Relaxed surfaces of Sc2RhGa (Fm-3m)

Miller indices refer to the conventional cell with roughly a = 6.5 Å. A slab's termination, or an adsorbate's site, needn't be the most stable one. Unless it was free, the lattice is the bulk crystal's, which may come from another functional.

A (110) slab with N added as an adsorbate (Ga8NRh8Sc16), relaxed in RPBE with the first 16 atoms held:
33
Lattice="4.7111 6.6625 0 -4.7111 6.6625 0 0 0 21.9667" pbc="T T F"
Ga 0 3.331 6.085
Ga 0 9.994 6.085
Sc -2.356 5.027 6.203
Sc 2.356 5.027 6.203
Sc -2.356 8.298 6.203
Sc 2.356 8.298 6.203
Rh 0 0 6.55
Rh 0 6.663 6.55
Sc 0 1.666 8.556
Rh -2.356 3.331 8.556
Rh 2.356 3.331 8.556
Sc 0 4.997 8.556
Ga -2.356 6.663 8.556
Ga 2.356 6.663 8.556
Sc 0 8.328 8.556
Sc 0 11.659 8.556
Ga 0.07 3.337 10.944
Sc 2.359 5.041 10.949
Rh 0.033 6.673 10.904
Rh 4.687 6.666 10.905
Sc -2.35 8.283 10.94
Sc 2.363 8.353 10.897
Ga -0.056 10.003 10.943
Sc -2.348 5.041 11.047
Rh 2.343 3.374 12.899
N -2.351 4.87 13.212
Sc -0.024 8.314 13.25
Rh 2.363 9.471 13.19
Sc 0.043 1.653 13.259
Sc -0.198 5.015 13.282
Ga 2.367 6.731 13.349
Sc 0.212 11.679 13.28
Ga -2.344 6.846 13.872

A (110) slab with N added as an adsorbate (Ga8NRh8Sc16), relaxed in RPBE with the first 16 atoms held:
33
Lattice="4.7111 6.6625 0 -4.7111 6.6625 0 0 0 21.9667" pbc="T T F"
Ga 0 3.331 6.085
Ga 0 9.994 6.085
Sc -2.356 5.027 6.203
Sc 2.356 5.027 6.203
Sc -2.356 8.298 6.203
Sc 2.356 8.298 6.203
Rh 0 0 6.55
Rh 0 6.663 6.55
Sc 0 1.666 8.556
Rh -2.356 3.331 8.556
Rh 2.356 3.331 8.556
Sc 0 4.997 8.556
Ga -2.356 6.663 8.556
Ga 2.356 6.663 8.556
Sc 0 8.328 8.556
Sc 0 11.659 8.556
Ga -0.177 3.331 10.948
Sc -2.48 4.986 10.901
Sc 2.261 5.025 10.929
Sc -2.45 8.3 10.929
Sc 2.232 8.339 10.901
Rh -0.103 6.668 11.019
Rh 4.608 6.657 11.019
Ga -0.177 9.994 11.029
Rh 2.104 9.994 12.914
Rh -2.213 9.994 12.976
Ga -2.467 6.543 13.306
Ga 2.245 6.782 13.306
Sc -0.136 8.344 13.319
Sc -0.136 11.643 13.319
Sc -0.074 1.731 13.482
Sc -0.074 4.931 13.482
N 0.872 3.331 14.122

A (110) slab with N added as an adsorbate (Ga8NRh8Sc16), relaxed in RPBE with the first 16 atoms held:
33
Lattice="4.7111 6.6625 0 -4.7111 6.6625 0 0 0 21.9667" pbc="T T F"
Ga 0 3.331 6.085
Ga 0 9.994 6.085
Sc -2.356 5.027 6.203
Sc 2.356 5.027 6.203
Sc -2.356 8.298 6.203
Sc 2.356 8.298 6.203
Rh 0 0 6.55
Rh 0 6.663 6.55
Sc 0 1.666 8.556
Rh -2.356 3.331 8.556
Rh 2.356 3.331 8.556
Sc 0 4.997 8.556
Ga -2.356 6.663 8.556
Ga 2.356 6.663 8.556
Sc 0 8.328 8.556
Sc 0 11.659 8.556
Rh 4.675 6.663 10.812
Sc 2.376 4.961 10.878
Sc 2.376 8.364 10.878
Ga 0.039 3.273 11.037
Sc -2.322 5.053 10.972
Rh 0.087 6.663 10.95
Sc -2.322 8.272 10.972
Ga 0.039 10.052 11.037
Rh 2.342 3.325 12.923
Rh 2.342 10 12.923
Ga 2.275 6.663 13.176
Sc 0.001 4.985 13.287
Sc 0.001 8.34 13.287
Sc 0.066 1.6 13.447
Sc 0.066 11.725 13.447
Ga -2.176 6.663 14.078
N -4.049 6.663 14.45
